Relaxed structures from a DFT study of SiClN(C(CH3)(NCH3))(CH3) adsorbed on Ni-terminated δ-Ni2Si(100) (axes b < a < c)

They can include metastable forms and reference structures, such as a clean host or a free molecule. Learned potentials proposed many of the starting structures, and made any amorphous part.

A slab (C4ClH9N2Ni48Si25), relaxed in rev-vdW-DF2 with the first 32 atoms held:
89
Lattice="10.2355 0 0 -0.551 10.2207 0 0 0 25" pbc="T T F"
Ni 0.311 1.679 6
Ni 7.85 4.234 6
Ni 5.154 6.789 6
Ni 2.457 9.344 6
Ni 4.737 0.949 6.646
Ni 2.041 3.504 6.646
Ni 9.58 6.059 6.646
Ni 6.883 8.614 6.646
Si 9.008 0.055 6.872
Si 6.311 2.61 6.872
Si 3.615 5.165 6.872
Si 0.918 7.72 6.872
Si 2.542 1.332 7.232
Si -0.155 3.887 7.232
Si 7.384 6.443 7.232
Si 4.687 8.998 7.232
Ni 8.507 2.226 7.459
Ni 5.81 4.782 7.459
Ni 3.114 7.337 7.459
Ni 0.417 9.892 7.459
Ni 6.777 0.401 8.104
Ni 4.081 2.956 8.104
Ni 1.384 5.511 8.104
Ni 8.923 8.067 8.104
Ni 0.762 2.154 8.508
Ni 8.3 4.709 8.508
Ni 5.604 7.264 8.508
Ni 2.907 9.819 8.508
Ni 9.268 0.329 9.154
Ni 6.571 2.884 9.154
Ni 3.874 5.439 9.154
Ni 1.178 7.994 9.154
Si 4.973 1.205 9.243
Si 2.283 3.789 9.357
Si 9.841 6.335 9.374
Si 7.163 8.869 9.363
Si 6.052 5.048 9.746
Si 8.757 2.47 9.757
Si 3.352 7.567 9.806
Si 0.631 10.143 9.807
Ni 2.758 1.589 9.913
Ni 4.939 9.236 9.876
Ni 0.088 4.14 9.96
Ni 7.626 6.691 9.973
Ni 1.799 5.969 10.543
Ni 9.355 8.5 10.543
Ni 7.302 0.76 10.604
Ni 4.428 3.506 10.564
Ni 7.912 4.277 10.981
Ni 0.257 1.729 11.107
Ni 5.213 6.733 11.107
Ni 2.453 9.349 11.066
Ni 4.675 0.876 11.445
Si 6.243 2.539 11.577
Ni 2.048 3.463 11.612
Ni 9.569 6.042 11.613
Ni 6.85 8.62 11.62
Si 2.523 1.308 12.246
Ni 3.105 7.289 12.25
Si 4.669 8.981 12.159
Ni 0.36 9.876 12.249
Si -0.162 3.87 12.3
Si 3.607 5.062 12.297
Si 7.375 6.428 12.321
Si 0.862 7.656 12.317
Si 8.893 0.034 12.355
Ni 8.384 2.283 12.404
Ni 5.894 4.656 12.4
Ni 4.182 2.817 12.938
Ni 1.384 5.467 12.903
Ni 8.888 8.056 12.905
Ni 6.629 0.587 13.04
Si 6.687 3.053 13.915
N 5.853 0.328 14.79
N 5.108 2.533 14.819
H 6.3 8.727 15.013
H 4.534 8.59 15.149
C 5.077 1.228 15.328
H 4.801 4.56 15.273
C 5.404 9.221 15.407
Cl 7.803 3.746 15.595
C 4.553 3.585 15.711
H 3.458 3.514 15.766
H 3.174 1.447 16.283
C 4.126 0.926 16.449
H 5.49 9.289 16.502
H 3.369 10.074 16.514
H 4.991 3.529 16.719
H 4.524 1.264 17.42

A slab (C4ClH9N2Ni48Si25), relaxed in rev-vdW-DF2 with the first 32 atoms held:
89
Lattice="10.2355 0 0 -0.551 10.2207 0 0 0 25" pbc="T T F"
Ni 0.311 1.679 6
Ni 7.85 4.234 6
Ni 5.154 6.789 6
Ni 2.457 9.344 6
Ni 4.737 0.949 6.646
Ni 2.041 3.504 6.646
Ni 9.58 6.059 6.646
Ni 6.883 8.614 6.646
Si 9.008 0.055 6.872
Si 6.311 2.61 6.872
Si 3.615 5.165 6.872
Si 0.918 7.72 6.872
Si 2.542 1.332 7.232
Si -0.155 3.887 7.232
Si 7.384 6.443 7.232
Si 4.687 8.998 7.232
Ni 8.507 2.226 7.459
Ni 5.81 4.782 7.459
Ni 3.114 7.337 7.459
Ni 0.417 9.892 7.459
Ni 6.777 0.401 8.104
Ni 4.081 2.956 8.104
Ni 1.384 5.511 8.104
Ni 8.923 8.067 8.104
Ni 0.762 2.154 8.508
Ni 8.3 4.709 8.508
Ni 5.604 7.264 8.508
Ni 2.907 9.819 8.508
Ni 9.268 0.329 9.154
Ni 6.571 2.884 9.154
Ni 3.874 5.439 9.154
Ni 1.178 7.994 9.154
Si 4.992 1.229 9.322
Si 2.293 3.78 9.333
Si 9.841 6.33 9.343
Si 7.149 8.879 9.303
Si 8.732 2.463 9.783
Si 6.04 5.022 9.776
Si 3.338 7.585 9.784
Si 0.649 10.133 9.778
Ni 2.784 1.583 9.932
Ni 0.075 4.135 9.932
Ni 7.622 6.685 9.92
Ni 4.93 9.262 9.882
Ni 1.801 5.972 10.534
Ni 9.362 8.503 10.54
Ni 7.197 0.831 10.615
Ni 4.489 3.407 10.579
Ni 0.341 1.709 11.037
Ni 7.896 4.272 11.048
Ni 5.182 6.826 11.046
Ni 2.497 9.398 11.036
Ni 6.872 8.599 11.524
Ni 4.722 0.95 11.591
Ni 2.01 3.496 11.562
Ni 9.568 6.05 11.577
Si 6.326 2.6 12.001
Si 4.679 8.947 12.142
Si 8.425 10.208 12.126
Si 2.481 1.341 12.243
Ni 5.777 4.775 12.222
Si 3.528 5.139 12.176
Si 7.373 6.428 12.24
Ni 3.071 7.335 12.244
Ni 0.411 9.857 12.239
Ni 8.514 2.196 12.266
Si -0.167 3.882 12.268
Si 0.842 7.645 12.328
Ni 1.35 5.477 12.909
Ni 8.875 8.034 12.901
Ni 3.983 2.955 12.999
Ni 6.746 0.303 13.077
Si 4.92 1.182 13.912
H 7.816 8.281 14.745
N 6.222 9.685 14.85
N 3.991 10.137 15.113
H 8.257 9.949 15.23
Cl 4.727 2.969 15.267
C 7.49 9.172 15.344
H 2.558 0.506 15.353
H 2.242 8.968 15.399
C 5.092 9.425 15.484
C 2.675 9.933 15.712
H 4.032 7.784 16.329
H 7.45 8.878 16.403
C 4.936 8.373 16.541
H 5.786 7.686 16.561
H 2.714 9.986 16.811
H 4.812 8.82 17.541

A slab (C4ClH9N2Ni48Si25), relaxed in rev-vdW-DF2 with the first 32 atoms held:
89
Lattice="10.2355 0 0 -0.551 10.2207 0 0 0 25" pbc="T T F"
Ni 0.311 1.679 6
Ni 7.85 4.234 6
Ni 5.154 6.789 6
Ni 2.457 9.344 6
Ni 4.737 0.949 6.646
Ni 2.041 3.504 6.646
Ni 9.58 6.059 6.646
Ni 6.883 8.614 6.646
Si 9.008 0.055 6.872
Si 6.311 2.61 6.872
Si 3.615 5.165 6.872
Si 0.918 7.72 6.872
Si 2.542 1.332 7.232
Si -0.155 3.887 7.232
Si 7.384 6.443 7.232
Si 4.687 8.998 7.232
Ni 8.507 2.226 7.459
Ni 5.81 4.782 7.459
Ni 3.114 7.337 7.459
Ni 0.417 9.892 7.459
Ni 6.777 0.401 8.104
Ni 4.081 2.956 8.104
Ni 1.384 5.511 8.104
Ni 8.923 8.067 8.104
Ni 0.762 2.154 8.508
Ni 8.3 4.709 8.508
Ni 5.604 7.264 8.508
Ni 2.907 9.819 8.508
Ni 9.268 0.329 9.154
Ni 6.571 2.884 9.154
Ni 3.874 5.439 9.154
Ni 1.178 7.994 9.154
Si 4.99 1.224 9.341
Si 2.303 3.772 9.344
Si 9.838 6.326 9.312
Si 7.139 8.886 9.327
Si 8.736 2.471 9.786
Si 6.031 5.024 9.792
Si 3.351 7.576 9.778
Si 0.639 10.132 9.778
Ni 2.771 1.578 9.936
Ni 0.083 4.132 9.921
Ni 7.617 6.69 9.915
Ni 4.931 9.245 9.938
Ni 7.187 0.854 10.513
Ni 4.496 3.406 10.538
Ni 1.828 5.938 10.533
Ni 9.329 8.498 10.6
Ni 0.341 1.72 11.05
Ni 7.881 4.271 11.039
Ni 2.492 9.386 11.034
Ni 5.198 6.838 11.062
Ni 9.546 6.033 11.534
Ni 4.721 0.943 11.568
Ni 2.021 3.487 11.579
Ni 6.897 8.584 11.571
Si 0.87 7.648 12.043
Si 8.99 0.046 12.064
Ni 8.457 2.218 12.243
Ni 5.778 4.756 12.232
Si 7.383 6.399 12.239
Ni 3.093 7.309 12.228
Si 4.637 8.995 12.239
Ni 0.415 9.861 12.231
Si 2.526 1.324 12.266
Si 6.228 2.543 12.29
Si -0.179 3.87 12.252
Si 3.545 5.095 12.302
Ni 6.749 0.329 12.879
Ni 4.036 2.923 12.911
Ni 1.331 5.486 12.876
Ni 8.844 8.002 13.078
Si 7.161 9.073 14.189
H 0.138 6.022 14.643
N 9.583 7.946 14.891
C 0.263 6.893 15.318
H 1.317 7.218 15.276
Cl 6.002 7.778 15.428
N 8.292 9.747 15.438
H 7.673 1.219 15.711
C 9.322 8.926 15.738
C 8.514 0.718 16.21
H 9.355 1.43 16.228
H 0.037 6.536 16.337
H 0.927 8.855 16.854
C -0.127 9.12 17.001
H 8.213 0.478 17.243
H -0.184 10.157 17.348
H 9.706 8.476 17.801

A slab (C4ClH9N2Ni48Si25), relaxed in rev-vdW-DF2 with the first 32 atoms held:
89
Lattice="10.2355 0 0 -0.551 10.2207 0 0 0 25" pbc="T T F"
Ni 0.311 1.679 6
Ni 7.85 4.234 6
Ni 5.154 6.789 6
Ni 2.457 9.344 6
Ni 4.737 0.949 6.646
Ni 2.041 3.504 6.646
Ni 9.58 6.059 6.646
Ni 6.883 8.614 6.646
Si 9.008 0.055 6.872
Si 6.311 2.61 6.872
Si 3.615 5.165 6.872
Si 0.918 7.72 6.872
Si 2.542 1.332 7.232
Si -0.155 3.887 7.232
Si 7.384 6.443 7.232
Si 4.687 8.998 7.232
Ni 8.507 2.226 7.459
Ni 5.81 4.782 7.459
Ni 3.114 7.337 7.459
Ni 0.417 9.892 7.459
Ni 6.777 0.401 8.104
Ni 4.081 2.956 8.104
Ni 1.384 5.511 8.104
Ni 8.923 8.067 8.104
Ni 0.762 2.154 8.508
Ni 8.3 4.709 8.508
Ni 5.604 7.264 8.508
Ni 2.907 9.819 8.508
Ni 9.268 0.329 9.154
Ni 6.571 2.884 9.154
Ni 3.874 5.439 9.154
Ni 1.178 7.994 9.154
Si 4.998 1.226 9.338
Si 2.304 3.774 9.327
Si 9.828 6.341 9.344
Si 7.144 8.885 9.367
Si 8.727 2.465 9.789
Si 6.04 5.022 9.782
Si 3.348 7.568 9.791
Si 0.645 10.132 9.779
Ni 2.783 1.585 9.922
Ni 0.074 4.147 9.909
Ni 7.61 6.69 9.947
Ni 4.922 9.245 9.914
Ni 7.201 0.827 10.532
Ni 1.778 5.951 10.54
Ni 4.539 3.43 10.566
Ni 9.322 8.509 10.583
Ni 0.341 1.709 11.028
Ni 7.853 4.271 11.034
Ni 5.223 6.806 11.031
Ni 2.493 9.373 11.035
Ni 4.705 0.929 11.56
Ni 2.027 3.484 11.55
Ni 9.479 6.021 11.606
Ni 6.861 8.586 11.621
Si 0.915 7.679 12.084
Ni 8.466 2.198 12.223
Si -0.15 3.812 12.187
Si 3.546 5.066 12.236
Ni 3.116 7.284 12.214
Si 4.66 8.996 12.229
Ni 0.386 9.879 12.215
Si 2.515 1.311 12.25
Si 6.23 2.526 12.253
Ni 5.776 4.735 12.348
Si 8.373 10.219 12.283
Si 7.321 6.478 12.367
Ni 6.717 0.377 12.905
Ni 4.019 2.887 12.912
Ni 1.336 5.463 12.931
Ni 8.954 8.037 12.987
N 6.634 5.811 14.044
Si 9.746 6.045 13.969
H 5.157 7.307 14.083
N 8.615 4.809 14.775
C 7.291 4.898 14.827
C 5.609 6.587 14.775
H 8.952 2.756 15.228
H 4.798 5.948 15.152
H 0.137 3.822 15.339
Cl 9.214 7.787 15.296
C 9.296 3.752 15.543
H 6.817 2.955 15.572
H 5.442 4.073 15.557
H 6.085 7.136 15.603
C 6.518 4 15.745
H 9.128 3.886 16.623
H 6.726 4.237 16.802

A slab (C4ClH9N2Ni48Si25), relaxed in rev-vdW-DF2 with the first 32 atoms held:
89
Lattice="10.2355 0 0 -0.551 10.2207 0 0 0 25" pbc="T T F"
Ni 0.311 1.679 6
Ni 7.85 4.234 6
Ni 5.154 6.789 6
Ni 2.457 9.344 6
Ni 4.737 0.949 6.646
Ni 2.041 3.504 6.646
Ni 9.58 6.059 6.646
Ni 6.883 8.614 6.646
Si 9.008 0.055 6.872
Si 6.311 2.61 6.872
Si 3.615 5.165 6.872
Si 0.918 7.72 6.872
Si 2.542 1.332 7.232
Si -0.155 3.887 7.232
Si 7.384 6.443 7.232
Si 4.687 8.998 7.232
Ni 8.507 2.226 7.459
Ni 5.81 4.782 7.459
Ni 3.114 7.337 7.459
Ni 0.417 9.892 7.459
Ni 6.777 0.401 8.104
Ni 4.081 2.956 8.104
Ni 1.384 5.511 8.104
Ni 8.923 8.067 8.104
Ni 0.762 2.154 8.508
Ni 8.3 4.709 8.508
Ni 5.604 7.264 8.508
Ni 2.907 9.819 8.508
Ni 9.268 0.329 9.154
Ni 6.571 2.884 9.154
Ni 3.874 5.439 9.154
Ni 1.178 7.994 9.154
Si 5 1.217 9.344
Si 2.299 3.771 9.311
Si 9.835 6.33 9.327
Si 7.136 8.89 9.341
Si 8.728 2.469 9.792
Si 6.048 5.021 9.779
Si 3.336 7.577 9.778
Si 0.646 10.136 9.786
Ni 2.78 1.577 9.92
Ni 0.078 4.134 9.914
Ni 7.628 6.69 9.938
Ni 4.917 9.243 9.936
Ni 7.193 0.851 10.538
Ni 4.525 3.383 10.533
Ni 9.333 8.52 10.514
Ni 1.79 5.942 10.601
Ni 0.343 1.715 11.039
Ni 5.189 6.831 11.034
Ni 2.487 9.386 11.049
Ni 7.895 4.283 11.062
Ni 2.008 3.477 11.533
Ni 4.718 0.932 11.579
Ni 9.594 6.029 11.569
Ni 6.868 8.607 11.569
Si 3.566 5.093 12.046
Si 0.901 7.711 12.066
Ni 8.475 2.2 12.232
Si -0.156 3.843 12.238
Ni 5.789 4.755 12.229
Si 7.335 6.44 12.239
Ni 3.112 7.306 12.231
Ni 0.368 9.883 12.243
Si 2.518 1.314 12.25
Si 6.241 2.54 12.302
Si 4.672 8.989 12.265
Si 8.374 10.208 12.292
Ni 6.733 0.368 12.911
Ni 4.027 2.931 12.877
Ni 8.897 7.994 12.881
Ni 1.303 5.444 13.078
Si 9.862 6.52 14.194
H 2.833 3.45 14.62
N 2.036 5.368 14.893
C 2.94 4.305 15.318
H 3.996 4.63 15.312
Cl 8.701 5.222 15.428
N 0.763 7.181 15.446
C 1.779 6.343 15.748
H -0.366 8.904 15.699
C 0.445 8.375 16.219
H 2.689 3.923 16.321
H 1.306 9.06 16.27
H 3.627 6.321 16.851
C 2.558 6.505 17.02
H 0.105 8.134 17.24
H 2.436 7.508 17.442
H 2.207 5.779 17.771
